Relaxed structures from a DFT study of these cases:
- a 2-atom Bi cluster on Ta(110)
- a single Bi adatom on Ta(110)
- a 3-atom Bi cluster on Ta(110)
- a 4-atom Bi cluster on Ta(110)
- a 5-atom Bi cluster on Ta(110)
- a 6-atom Bi cluster on Ta(110)

They can include metastable forms and reference structures, such as a clean host or a free molecule. Learned potentials proposed many of the starting structures, and made any amorphous part.

A slab (Bi3Ta96), relaxed in PBEsol with the first 48 atoms held:
99
Lattice="11.3674 -8.038 0 7.5783 10.7173 0 0 0 25.4016" pbc="T T F"
Ta 7.579 -5.358 1.992
Ta 10.42 -5.358 1.992
Ta 3.789 -2.68 1.992
Ta 6.631 -2.68 1.992
Ta 9.473 -2.68 1.992
Ta 12.314 -2.68 1.992
Ta 0 0 1.992
Ta 2.842 0 1.992
Ta 5.684 0 1.992
Ta 8.526 0 1.992
Ta 11.367 0 1.992
Ta 14.209 0 1.992
Ta 1.895 2.68 1.992
Ta 4.737 2.68 1.992
Ta 7.579 2.68 1.992
Ta 10.42 2.68 1.992
Ta 13.262 2.68 1.992
Ta 16.104 2.68 1.992
Ta 3.789 5.358 1.992
Ta 6.631 5.358 1.992
Ta 9.473 5.358 1.992
Ta 12.314 5.358 1.992
Ta 5.684 8.038 1.992
Ta 8.526 8.038 1.992
Ta 9.473 -6.698 4.312
Ta 5.684 -4.019 4.312
Ta 8.526 -4.019 4.312
Ta 11.367 -4.019 4.312
Ta 1.895 -1.34 4.312
Ta 4.737 -1.34 4.312
Ta 7.579 -1.34 4.312
Ta 10.42 -1.34 4.312
Ta 13.262 -1.34 4.312
Ta 0.947 1.34 4.312
Ta 3.789 1.34 4.312
Ta 6.631 1.34 4.312
Ta 9.473 1.34 4.312
Ta 12.314 1.34 4.312
Ta 15.156 1.34 4.312
Ta 2.842 4.019 4.312
Ta 5.684 4.019 4.312
Ta 8.526 4.019 4.312
Ta 11.367 4.019 4.312
Ta 14.209 4.019 4.312
Ta 4.737 6.698 4.312
Ta 7.579 6.698 4.312
Ta 10.42 6.698 4.312
Ta 6.631 9.378 4.312
Ta 7.58 -5.356 6.634
Ta 10.411 -5.357 6.631
Ta 13.258 -5.351 6.618
Ta 6.636 -2.688 6.631
Ta 9.47 -2.683 6.627
Ta 12.313 -2.677 6.608
Ta 15.154 -2.678 6.598
Ta 5.692 -0.001 6.618
Ta 8.529 0 6.608
Ta 11.367 -0.001 6.602
Ta 14.209 0.004 6.6
Ta 4.745 2.691 6.569
Ta 7.581 2.677 6.598
Ta 10.424 2.68 6.6
Ta 13.266 2.685 6.623
Ta 16.101 2.688 6.626
Ta 9.466 5.349 6.587
Ta 6.629 5.356 6.593
Ta 12.323 5.359 6.626
Ta 5.677 8.028 6.586
Ta 8.526 8.039 6.637
Ta 11.366 -8.028 6.663
Ta 3.799 -2.678 6.663
Ta 2.835 -0.01 6.664
Ta 11.348 -3.985 8.831
Ta 14.204 -3.988 8.842
Ta 7.616 -1.347 8.831
Ta 10.43 -1.326 8.832
Ta 13.267 -1.334 8.832
Ta 6.662 1.345 8.842
Ta 9.477 1.346 8.833
Ta 12.31 1.333 8.838
Ta 15.124 1.342 8.833
Ta 17.932 1.256 8.841
Ta 3.862 1.443 8.832
Ta 5.681 4.015 8.818
Ta 8.524 4.019 8.825
Ta 11.381 3.99 8.833
Ta 10.363 6.608 8.841
Ta 4.736 6.697 8.825
Ta 9.482 -6.699 8.878
Ta 5.68 -4.011 8.877
Ta 8.52 -4.026 8.871
Ta 4.781 -1.272 8.906
Ta 0.996 1.404 8.906
Ta 14.221 4.035 8.864
Ta 7.548 6.656 8.856
Ta 9.437 9.327 8.976
Bi 18.77 2.634 11.192
Bi 11.384 7.857 11.192
Bi 3.001 0.226 11.279

A slab (Bi4Ta96), relaxed in r2SCAN+rVV10 with the first 48 atoms held:
100
Lattice="11.4114 -8.0691 0 7.6076 10.7588 0 0 0 25.5" pbc="T T F"
Ta 7.608 -5.379 2
Ta 10.46 -5.379 2
Ta 3.804 -2.69 2
Ta 6.657 -2.69 2
Ta 9.51 -2.69 2
Ta 12.362 -2.69 2
Ta 0 0 2
Ta 2.853 0 2
Ta 5.706 0 2
Ta 8.559 0 2
Ta 11.411 0 2
Ta 14.264 0 2
Ta 1.902 2.69 2
Ta 4.755 2.69 2
Ta 7.608 2.69 2
Ta 10.46 2.69 2
Ta 13.313 2.69 2
Ta 16.166 2.69 2
Ta 3.804 5.379 2
Ta 6.657 5.379 2
Ta 9.51 5.379 2
Ta 12.362 5.379 2
Ta 5.706 8.069 2
Ta 8.559 8.069 2
Ta 9.51 -6.724 4.329
Ta 5.706 -4.035 4.329
Ta 8.559 -4.035 4.329
Ta 11.411 -4.035 4.329
Ta 1.902 -1.345 4.329
Ta 4.755 -1.345 4.329
Ta 7.608 -1.345 4.329
Ta 10.46 -1.345 4.329
Ta 13.313 -1.345 4.329
Ta 0.951 1.345 4.329
Ta 3.804 1.345 4.329
Ta 6.657 1.345 4.329
Ta 9.51 1.345 4.329
Ta 12.362 1.345 4.329
Ta 15.215 1.345 4.329
Ta 2.853 4.035 4.329
Ta 5.706 4.035 4.329
Ta 8.559 4.035 4.329
Ta 11.411 4.035 4.329
Ta 14.264 4.035 4.329
Ta 4.755 6.724 4.329
Ta 7.608 6.724 4.329
Ta 10.46 6.724 4.329
Ta 6.657 9.414 4.329
Ta 13.307 -5.372 6.648
Ta 12.36 -2.69 6.641
Ta 15.213 -2.686 6.62
Ta 8.569 0.013 6.606
Ta 11.415 -0.004 6.618
Ta 14.262 0.004 6.618
Ta 4.765 2.706 6.599
Ta 7.608 2.694 6.618
Ta 10.463 2.685 6.62
Ta 13.316 2.689 6.641
Ta 6.656 5.375 6.618
Ta 9.5 5.363 6.599
Ta 12.369 5.372 6.648
Ta 5.696 8.056 6.606
Ta 11.408 -8.06 6.684
Ta 7.614 -5.379 6.664
Ta 10.454 -5.38 6.664
Ta 3.814 -2.678 6.689
Ta 6.661 -2.699 6.684
Ta 9.514 -2.697 6.655
Ta 2.843 -0.012 6.689
Ta 5.705 0.004 6.663
Ta 16.162 2.697 6.654
Ta 8.559 8.065 6.663
Ta 9.541 -6.736 8.932
Ta 8.528 -4.023 8.932
Ta 11.396 -4.029 8.889
Ta 14.257 -3.984 8.874
Ta 10.494 -1.345 8.868
Ta 13.316 -1.33 8.871
Ta 7.679 -1.239 8.869
Ta 9.511 1.346 8.865
Ta 12.361 1.33 8.872
Ta 15.182 1.344 8.868
Ta 3.861 1.447 8.861
Ta 6.677 1.392 8.903
Ta 5.707 4.027 8.86
Ta 8.558 4.042 8.861
Ta 11.419 3.984 8.874
Ta 14.28 4.029 8.89
Ta 10.405 6.622 8.861
Ta 4.754 6.723 8.866
Ta 7.588 6.676 8.903
Ta 6.586 9.309 8.869
Ta 4.791 -1.298 9.004
Ta 0.997 1.403 8.951
Ta 13.268 6.666 8.952
Ta 9.474 9.368 9.004
Bi 6.86 -2.622 11.236
Bi 18.816 2.622 11.236
Bi 3.012 0.256 11.316
Bi 11.252 7.814 11.316

A slab (Bi4Ta96), relaxed in r2SCAN+rVV10 with the first 48 atoms held:
100
Lattice="11.4114 -8.0691 0 7.6076 10.7588 0 0 0 25.5" pbc="T T F"
Ta 7.608 -5.379 2
Ta 10.46 -5.379 2
Ta 3.804 -2.69 2
Ta 6.657 -2.69 2
Ta 9.51 -2.69 2
Ta 12.362 -2.69 2
Ta 0 0 2
Ta 2.853 0 2
Ta 5.706 0 2
Ta 8.559 0 2
Ta 11.411 0 2
Ta 14.264 0 2
Ta 1.902 2.69 2
Ta 4.755 2.69 2
Ta 7.608 2.69 2
Ta 10.46 2.69 2
Ta 13.313 2.69 2
Ta 16.166 2.69 2
Ta 3.804 5.379 2
Ta 6.657 5.379 2
Ta 9.51 5.379 2
Ta 12.362 5.379 2
Ta 5.706 8.069 2
Ta 8.559 8.069 2
Ta 9.51 -6.724 4.329
Ta 5.706 -4.035 4.329
Ta 8.559 -4.035 4.329
Ta 11.411 -4.035 4.329
Ta 1.902 -1.345 4.329
Ta 4.755 -1.345 4.329
Ta 7.608 -1.345 4.329
Ta 10.46 -1.345 4.329
Ta 13.313 -1.345 4.329
Ta 0.951 1.345 4.329
Ta 3.804 1.345 4.329
Ta 6.657 1.345 4.329
Ta 9.51 1.345 4.329
Ta 12.362 1.345 4.329
Ta 15.215 1.345 4.329
Ta 2.853 4.035 4.329
Ta 5.706 4.035 4.329
Ta 8.559 4.035 4.329
Ta 11.411 4.035 4.329
Ta 14.264 4.035 4.329
Ta 4.755 6.724 4.329
Ta 7.608 6.724 4.329
Ta 10.46 6.724 4.329
Ta 6.657 9.414 4.329
Ta 12.358 -2.697 6.649
Ta 15.214 -2.687 6.627
Ta 8.567 0.013 6.614
Ta 11.415 -0.001 6.627
Ta 14.264 0 6.626
Ta 17.113 0.001 6.627
Ta 4.763 2.701 6.614
Ta 7.609 2.692 6.62
Ta 10.459 2.691 6.629
Ta 13.315 2.687 6.627
Ta 16.171 2.697 6.65
Ta 6.658 5.379 6.629
Ta 9.508 5.378 6.62
Ta 12.354 5.368 6.614
Ta 8.55 8.056 6.614
Ta 11.41 -8.057 6.661
Ta 7.62 -5.376 6.661
Ta 10.46 -5.38 6.665
Ta 13.302 -5.383 6.662
Ta 3.803 -2.69 6.672
Ta 6.659 -2.69 6.702
Ta 9.511 -2.702 6.662
Ta 2.851 0.001 6.702
Ta 5.707 0.001 6.673
Ta 9.518 -6.711 8.916
Ta 12.346 -6.716 8.939
Ta 8.575 -4.045 8.938
Ta 11.403 -4.048 8.915
Ta 14.253 -3.983 8.866
Ta 10.514 -1.338 8.867
Ta 13.321 -1.334 8.87
Ta 16.165 -1.344 8.868
Ta 7.707 -1.224 8.899
Ta 12.364 1.344 8.868
Ta 15.207 1.334 8.87
Ta 18.014 1.337 8.866
Ta 6.68 1.375 8.893
Ta 9.51 1.358 8.871
Ta 3.884 1.477 8.899
Ta 5.718 4.038 8.871
Ta 8.559 4.035 8.857
Ta 11.399 4.031 8.871
Ta 14.275 3.983 8.866
Ta 13.233 6.593 8.898
Ta 7.607 6.711 8.871
Ta 10.438 6.695 8.892
Ta 9.41 9.293 8.898
Ta 4.754 -1.345 9.012
Bi 6.578 -2.627 11.092
Bi 2.934 -0.061 11.093
Bi 5.793 -2.268 13.928
Bi 3.61 -0.53 13.939

A slab (Bi4Ta96), relaxed in RPBE with the first 48 atoms held:
100
Lattice="11.5673 -8.1793 0 7.7115 10.9058 0 0 0 25.8483" pbc="T T F"
Ta 7.712 -5.453 2.027
Ta 10.603 -5.452 2.027
Ta 3.856 -2.727 2.027
Ta 6.748 -2.727 2.027
Ta 9.64 -2.727 2.027
Ta 12.531 -2.727 2.027
Ta 0 0 2.027
Ta 2.892 0 2.027
Ta 5.784 0 2.027
Ta 8.676 0 2.027
Ta 11.567 0 2.027
Ta 14.459 0 2.027
Ta 1.928 2.727 2.027
Ta 4.82 2.727 2.027
Ta 7.712 2.727 2.027
Ta 10.603 2.727 2.027
Ta 13.495 2.727 2.027
Ta 16.387 2.727 2.027
Ta 3.856 5.452 2.027
Ta 6.748 5.452 2.027
Ta 9.64 5.452 2.027
Ta 12.531 5.452 2.027
Ta 5.784 8.179 2.027
Ta 8.676 8.179 2.027
Ta 9.64 -6.816 4.388
Ta 5.784 -4.09 4.388
Ta 8.676 -4.09 4.388
Ta 11.567 -4.09 4.388
Ta 1.928 -1.363 4.388
Ta 4.82 -1.363 4.388
Ta 7.712 -1.363 4.388
Ta 10.603 -1.363 4.388
Ta 13.495 -1.363 4.388
Ta 0.964 1.363 4.388
Ta 3.856 1.363 4.388
Ta 6.748 1.363 4.388
Ta 9.64 1.363 4.388
Ta 12.531 1.363 4.388
Ta 15.423 1.363 4.388
Ta 2.892 4.09 4.388
Ta 5.784 4.09 4.388
Ta 8.676 4.09 4.388
Ta 11.567 4.09 4.388
Ta 14.459 4.09 4.388
Ta 4.82 6.816 4.388
Ta 7.712 6.816 4.388
Ta 10.603 6.816 4.388
Ta 6.748 9.542 4.388
Ta 13.491 -5.447 6.741
Ta 9.643 -2.733 6.748
Ta 12.528 -2.727 6.733
Ta 15.42 -2.723 6.715
Ta 8.685 0.013 6.7
Ta 11.57 -0.005 6.712
Ta 14.456 0.005 6.712
Ta 4.83 2.741 6.692
Ta 7.711 2.73 6.712
Ta 10.606 2.723 6.715
Ta 13.498 2.727 6.733
Ta 16.383 2.733 6.748
Ta 6.748 5.45 6.712
Ta 9.629 5.439 6.692
Ta 12.535 5.447 6.741
Ta 5.774 8.167 6.7
Ta 11.564 -8.171 6.78
Ta 7.716 -5.452 6.756
Ta 10.598 -5.454 6.757
Ta 3.865 -2.713 6.787
Ta 6.751 -2.734 6.78
Ta 2.882 -0.013 6.787
Ta 5.782 0.003 6.756
Ta 8.678 8.177 6.757
Ta 9.676 -6.827 9.04
Ta 8.639 -4.079 9.04
Ta 11.55 -4.089 8.997
Ta 14.453 -4.045 8.987
Ta 10.633 -1.362 8.982
Ta 16.385 -1.363 8.979
Ta 7.779 -1.263 8.991
Ta 13.498 -1.349 8.983
Ta 12.529 1.349 8.982
Ta 6.764 1.406 9.012
Ta 9.641 1.363 8.979
Ta 15.393 1.362 8.982
Ta 3.91 1.455 8.984
Ta 11.573 4.045 8.987
Ta 5.785 4.082 8.972
Ta 8.674 4.097 8.972
Ta 14.476 4.089 8.997
Ta 10.549 6.725 8.985
Ta 7.695 6.773 9.012
Ta 6.68 9.442 8.991
Ta 4.855 -1.317 9.125
Ta 1.013 1.417 9.07
Ta 13.446 6.763 9.07
Ta 9.605 9.497 9.125
Bi 6.962 -2.664 11.404
Bi 19.065 2.664 11.404
Bi 3.048 0.265 11.492
Bi 11.413 7.916 11.491

A slab (Bi4Ta96), relaxed in PBEsol with the first 48 atoms held:
100
Lattice="11.3674 -8.038 0 7.5783 10.7173 0 0 0 25.4016" pbc="T T F"
Ta 7.579 -5.358 1.992
Ta 10.42 -5.358 1.992
Ta 3.789 -2.68 1.992
Ta 6.631 -2.68 1.992
Ta 9.473 -2.68 1.992
Ta 12.314 -2.68 1.992
Ta 0 0 1.992
Ta 2.842 0 1.992
Ta 5.684 0 1.992
Ta 8.526 0 1.992
Ta 11.367 0 1.992
Ta 14.209 0 1.992
Ta 1.895 2.68 1.992
Ta 4.737 2.68 1.992
Ta 7.579 2.68 1.992
Ta 10.42 2.68 1.992
Ta 13.262 2.68 1.992
Ta 16.104 2.68 1.992
Ta 3.789 5.358 1.992
Ta 6.631 5.358 1.992
Ta 9.473 5.358 1.992
Ta 12.314 5.358 1.992
Ta 5.684 8.038 1.992
Ta 8.526 8.038 1.992
Ta 9.473 -6.698 4.312
Ta 5.684 -4.019 4.312
Ta 8.526 -4.019 4.312
Ta 11.367 -4.019 4.312
Ta 1.895 -1.34 4.312
Ta 4.737 -1.34 4.312
Ta 7.579 -1.34 4.312
Ta 10.42 -1.34 4.312
Ta 13.262 -1.34 4.312
Ta 0.947 1.34 4.312
Ta 3.789 1.34 4.312
Ta 6.631 1.34 4.312
Ta 9.473 1.34 4.312
Ta 12.314 1.34 4.312
Ta 15.156 1.34 4.312
Ta 2.842 4.019 4.312
Ta 5.684 4.019 4.312
Ta 8.526 4.019 4.312
Ta 11.367 4.019 4.312
Ta 14.209 4.019 4.312
Ta 4.737 6.698 4.312
Ta 7.579 6.698 4.312
Ta 10.42 6.698 4.312
Ta 6.631 9.378 4.312
Ta 7.585 -5.357 6.64
Ta 10.413 -5.36 6.64
Ta 13.256 -5.353 6.62
Ta 9.477 -2.688 6.629
Ta 12.311 -2.68 6.615
Ta 15.153 -2.677 6.596
Ta 5.681 0.002 6.633
Ta 8.535 0.01 6.582
Ta 11.369 -0.005 6.594
Ta 14.207 0.006 6.594
Ta 17.042 -0.01 6.582
Ta 4.745 2.692 6.573
Ta 7.577 2.681 6.593
Ta 10.424 2.678 6.596
Ta 13.266 2.681 6.615
Ta 16.1 2.688 6.628
Ta 9.464 5.346 6.573
Ta 6.632 5.358 6.593
Ta 12.321 5.353 6.621
Ta 8.528 8.036 6.633
Ta 11.365 -8.029 6.661
Ta 3.799 -2.665 6.667
Ta 6.634 -2.688 6.661
Ta 2.832 -0.014 6.667
Ta 14.202 -3.975 8.837
Ta 10.449 -1.34 8.832
Ta 13.264 -1.326 8.833
Ta 7.648 -1.241 8.836
Ta 9.475 1.343 8.828
Ta 12.313 1.327 8.833
Ta 15.127 1.34 8.832
Ta 3.843 1.434 8.827
Ta 5.686 4.011 8.821
Ta 8.523 4.027 8.821
Ta 11.374 3.975 8.837
Ta 10.366 6.604 8.827
Ta 4.734 6.696 8.828
Ta 6.561 9.279 8.836
Ta 9.503 -6.709 8.893
Ta 8.495 -4.008 8.893
Ta 11.351 -4.016 8.851
Ta 0.993 1.4 8.916
Ta 6.647 1.38 8.857
Ta 14.226 4.016 8.851
Ta 13.216 6.638 8.916
Ta 7.562 6.658 8.857
Ta 4.774 -1.295 8.969
Ta 9.436 9.333 8.969
Bi 6.82 -2.619 11.198
Bi 18.757 2.62 11.198
Bi 2.989 0.245 11.279
Bi 11.22 7.794 11.279

A slab (Bi4Ta96), relaxed in RPBE with the first 48 atoms held:
100
Lattice="11.5673 -8.1793 0 7.7115 10.9058 0 0 0 25.8483" pbc="T T F"
Ta 7.712 -5.453 2.027
Ta 10.603 -5.452 2.027
Ta 3.856 -2.727 2.027
Ta 6.748 -2.727 2.027
Ta 9.64 -2.727 2.027
Ta 12.531 -2.727 2.027
Ta 0 0 2.027
Ta 2.892 0 2.027
Ta 5.784 0 2.027
Ta 8.676 0 2.027
Ta 11.567 0 2.027
Ta 14.459 0 2.027
Ta 1.928 2.727 2.027
Ta 4.82 2.727 2.027
Ta 7.712 2.727 2.027
Ta 10.603 2.727 2.027
Ta 13.495 2.727 2.027
Ta 16.387 2.727 2.027
Ta 3.856 5.452 2.027
Ta 6.748 5.452 2.027
Ta 9.64 5.452 2.027
Ta 12.531 5.452 2.027
Ta 5.784 8.179 2.027
Ta 8.676 8.179 2.027
Ta 9.64 -6.816 4.388
Ta 5.784 -4.09 4.388
Ta 8.676 -4.09 4.388
Ta 11.567 -4.09 4.388
Ta 1.928 -1.363 4.388
Ta 4.82 -1.363 4.388
Ta 7.712 -1.363 4.388
Ta 10.603 -1.363 4.388
Ta 13.495 -1.363 4.388
Ta 0.964 1.363 4.388
Ta 3.856 1.363 4.388
Ta 6.748 1.363 4.388
Ta 9.64 1.363 4.388
Ta 12.531 1.363 4.388
Ta 15.423 1.363 4.388
Ta 2.892 4.09 4.388
Ta 5.784 4.09 4.388
Ta 8.676 4.09 4.388
Ta 11.567 4.09 4.388
Ta 14.459 4.09 4.388
Ta 4.82 6.816 4.388
Ta 7.712 6.816 4.388
Ta 10.603 6.816 4.388
Ta 6.748 9.542 4.388
Ta 12.526 -2.734 6.74
Ta 15.421 -2.723 6.719
Ta 8.682 0.011 6.707
Ta 11.571 -0.001 6.718
Ta 14.459 0 6.718
Ta 17.348 0.001 6.718
Ta 4.828 2.737 6.706
Ta 7.712 2.727 6.71
Ta 10.601 2.728 6.72
Ta 13.497 2.723 6.718
Ta 16.392 2.733 6.741
Ta 12.523 5.442 6.707
Ta 6.75 5.452 6.72
Ta 9.639 5.452 6.711
Ta 8.669 8.168 6.707
Ta 11.567 -8.168 6.753
Ta 10.603 -5.453 6.754
Ta 13.485 -5.457 6.753
Ta 7.722 -5.449 6.753
Ta 3.857 -2.725 6.767
Ta 6.748 -2.726 6.793
Ta 9.639 -2.738 6.753
Ta 2.892 0 6.792
Ta 5.783 -0.001 6.767
Ta 9.65 -6.8 9.02
Ta 12.518 -6.808 9.046
Ta 8.687 -4.099 9.046
Ta 11.556 -4.106 9.02
Ta 14.449 -4.04 8.978
Ta 10.654 -1.356 8.977
Ta 13.504 -1.351 8.981
Ta 7.805 -1.248 9.017
Ta 6.769 1.393 9.001
Ta 9.639 1.372 8.982
Ta 12.532 1.362 8.978
Ta 15.415 1.351 8.981
Ta 18.265 1.356 8.977
Ta 3.933 1.49 9.016
Ta 14.469 4.039 8.977
Ta 5.792 4.092 8.982
Ta 8.675 4.09 8.966
Ta 11.558 4.087 8.982
Ta 13.418 6.69 9.016
Ta 4.819 6.817 8.978
Ta 7.712 6.807 8.982
Ta 10.583 6.787 9
Ta 9.547 9.428 9.016
Ta 4.819 -1.364 9.14
Bi 6.665 -2.667 11.269
Bi 2.976 -0.058 11.27
Bi 5.981 -2.171 14.206
Bi 3.625 -0.618 14.211

A slab (Bi4Ta96), relaxed in PBEsol with the first 48 atoms held:
100
Lattice="11.3674 -8.038 0 7.5783 10.7173 0 0 0 25.4016" pbc="T T F"
Ta 7.579 -5.358 1.992
Ta 10.42 -5.358 1.992
Ta 3.789 -2.68 1.992
Ta 6.631 -2.68 1.992
Ta 9.473 -2.68 1.992
Ta 12.314 -2.68 1.992
Ta 0 0 1.992
Ta 2.842 0 1.992
Ta 5.684 0 1.992
Ta 8.526 0 1.992
Ta 11.367 0 1.992
Ta 14.209 0 1.992
Ta 1.895 2.68 1.992
Ta 4.737 2.68 1.992
Ta 7.579 2.68 1.992
Ta 10.42 2.68 1.992
Ta 13.262 2.68 1.992
Ta 16.104 2.68 1.992
Ta 3.789 5.358 1.992
Ta 6.631 5.358 1.992
Ta 9.473 5.358 1.992
Ta 12.314 5.358 1.992
Ta 5.684 8.038 1.992
Ta 8.526 8.038 1.992
Ta 9.473 -6.698 4.312
Ta 5.684 -4.019 4.312
Ta 8.526 -4.019 4.312
Ta 11.367 -4.019 4.312
Ta 1.895 -1.34 4.312
Ta 4.737 -1.34 4.312
Ta 7.579 -1.34 4.312
Ta 10.42 -1.34 4.312
Ta 13.262 -1.34 4.312
Ta 0.947 1.34 4.312
Ta 3.789 1.34 4.312
Ta 6.631 1.34 4.312
Ta 9.473 1.34 4.312
Ta 12.314 1.34 4.312
Ta 15.156 1.34 4.312
Ta 2.842 4.019 4.312
Ta 5.684 4.019 4.312
Ta 8.526 4.019 4.312
Ta 11.367 4.019 4.312
Ta 14.209 4.019 4.312
Ta 4.737 6.698 4.312
Ta 7.579 6.698 4.312
Ta 10.42 6.698 4.312
Ta 6.631 9.378 4.312
Ta 11.367 -8.024 6.635
Ta 7.591 -5.354 6.635
Ta 10.42 -5.359 6.637
Ta 13.249 -5.363 6.636
Ta 3.791 -2.677 6.644
Ta 9.473 -2.693 6.636
Ta 12.31 -2.686 6.621
Ta 15.154 -2.678 6.601
Ta 5.683 -0.002 6.645
Ta 8.533 0.011 6.586
Ta 11.37 -0.002 6.601
Ta 14.209 0 6.6
Ta 17.048 0.002 6.601
Ta 4.745 2.69 6.586
Ta 7.579 2.68 6.592
Ta 10.418 2.681 6.601
Ta 13.264 2.678 6.601
Ta 16.108 2.686 6.621
Ta 12.306 5.348 6.586
Ta 6.633 5.357 6.601
Ta 9.473 5.359 6.592
Ta 8.518 8.027 6.586
Ta 6.632 -2.68 6.674
Ta 2.841 0.001 6.674
Ta 14.197 -3.972 8.829
Ta 10.468 -1.336 8.829
Ta 13.269 -1.33 8.833
Ta 16.102 -1.338 8.828
Ta 12.316 1.339 8.828
Ta 15.149 1.329 8.833
Ta 17.95 1.335 8.829
Ta 6.649 1.366 8.848
Ta 9.473 1.352 8.832
Ta 5.695 4.023 8.833
Ta 8.526 4.019 8.816
Ta 11.355 4.015 8.833
Ta 14.221 3.971 8.829
Ta 7.579 6.686 8.832
Ta 10.402 6.673 8.848
Ta 9.482 -6.685 8.873
Ta 12.301 -6.689 8.906
Ta 8.539 -4.03 8.906
Ta 11.358 -4.032 8.872
Ta 7.673 -1.223 8.861
Ta 3.867 1.469 8.86
Ta 13.185 6.569 8.859
Ta 9.378 9.262 8.86
Ta 4.736 -1.34 8.979
Bi 6.549 -2.621 11.061
Bi 2.926 -0.055 11.06
Bi 5.847 -2.188 13.904
Bi 3.563 -0.587 13.903

A slab (Bi5Ta96), relaxed in r2SCAN+rVV10 with the first 48 atoms held:
101
Lattice="11.4114 -8.0691 0 7.6076 10.7588 0 0 0 25.5" pbc="T T F"
Ta 7.608 -5.379 2
Ta 10.46 -5.379 2
Ta 3.804 -2.69 2
Ta 6.657 -2.69 2
Ta 9.51 -2.69 2
Ta 12.362 -2.69 2
Ta 0 0 2
Ta 2.853 0 2
Ta 5.706 0 2
Ta 8.559 0 2
Ta 11.411 0 2
Ta 14.264 0 2
Ta 1.902 2.69 2
Ta 4.755 2.69 2
Ta 7.608 2.69 2
Ta 10.46 2.69 2
Ta 13.313 2.69 2
Ta 16.166 2.69 2
Ta 3.804 5.379 2
Ta 6.657 5.379 2
Ta 9.51 5.379 2
Ta 12.362 5.379 2
Ta 5.706 8.069 2
Ta 8.559 8.069 2
Ta 9.51 -6.724 4.329
Ta 5.706 -4.035 4.329
Ta 8.559 -4.035 4.329
Ta 11.411 -4.035 4.329
Ta 1.902 -1.345 4.329
Ta 4.755 -1.345 4.329
Ta 7.608 -1.345 4.329
Ta 10.46 -1.345 4.329
Ta 13.313 -1.345 4.329
Ta 0.951 1.345 4.329
Ta 3.804 1.345 4.329
Ta 6.657 1.345 4.329
Ta 9.51 1.345 4.329
Ta 12.362 1.345 4.329
Ta 15.215 1.345 4.329
Ta 2.853 4.035 4.329
Ta 5.706 4.035 4.329
Ta 8.559 4.035 4.329
Ta 11.411 4.035 4.329
Ta 14.264 4.035 4.329
Ta 4.755 6.724 4.329
Ta 7.608 6.724 4.329
Ta 10.46 6.724 4.329
Ta 6.657 9.414 4.329
Ta 12.375 -2.69 6.64
Ta 8.552 0.004 6.637
Ta 11.423 0.011 6.594
Ta 14.268 0.002 6.614
Ta 17.104 -0.009 6.604
Ta 4.77 2.7 6.601
Ta 7.608 2.686 6.623
Ta 10.46 2.691 6.617
Ta 13.318 2.692 6.636
Ta 3.803 5.379 6.627
Ta 6.651 5.374 6.616
Ta 9.494 5.362 6.591
Ta 12.366 5.378 6.638
Ta 11.408 -8.058 6.69
Ta 7.613 -5.379 6.66
Ta 10.46 -5.384 6.666
Ta 3.809 -2.675 6.685
Ta 6.656 -2.689 6.706
Ta 9.514 -2.703 6.687
Ta 2.847 -0.011 6.682
Ta 5.704 -0.004 6.669
Ta 1.904 2.694 6.652
Ta 16.161 2.698 6.651
Ta 8.551 8.066 6.657
Ta 10.379 6.618 8.839
Ta 9.566 -6.747 8.933
Ta 11.397 -4.02 8.905
Ta 7.688 -1.275 8.95
Ta 13.354 -1.348 8.875
Ta 16.164 -1.339 8.869
Ta 10.552 -1.223 8.858
Ta 12.366 1.331 8.866
Ta 15.183 1.345 8.868
Ta 17.983 1.252 8.875
Ta 3.871 1.43 8.862
Ta 6.671 1.369 8.903
Ta 9.502 1.387 8.881
Ta 2.873 4.05 8.894
Ta 5.718 4.035 8.859
Ta 8.555 4.042 8.863
Ta 11.413 3.996 8.869
Ta 14.274 4.029 8.895
Ta 7.569 6.681 8.913
Ta 8.486 -4.093 8.979
Ta 4.789 -1.303 9.015
Ta 1.027 1.398 8.97
Ta 13.228 6.646 8.96
Ta 9.448 9.375 8.994
Bi 9.866 -2.701 11.211
Bi 18.814 2.647 11.244
Bi 6.664 -2.685 11.304
Bi 3.019 0.257 11.329
Bi 11.04 7.839 11.314
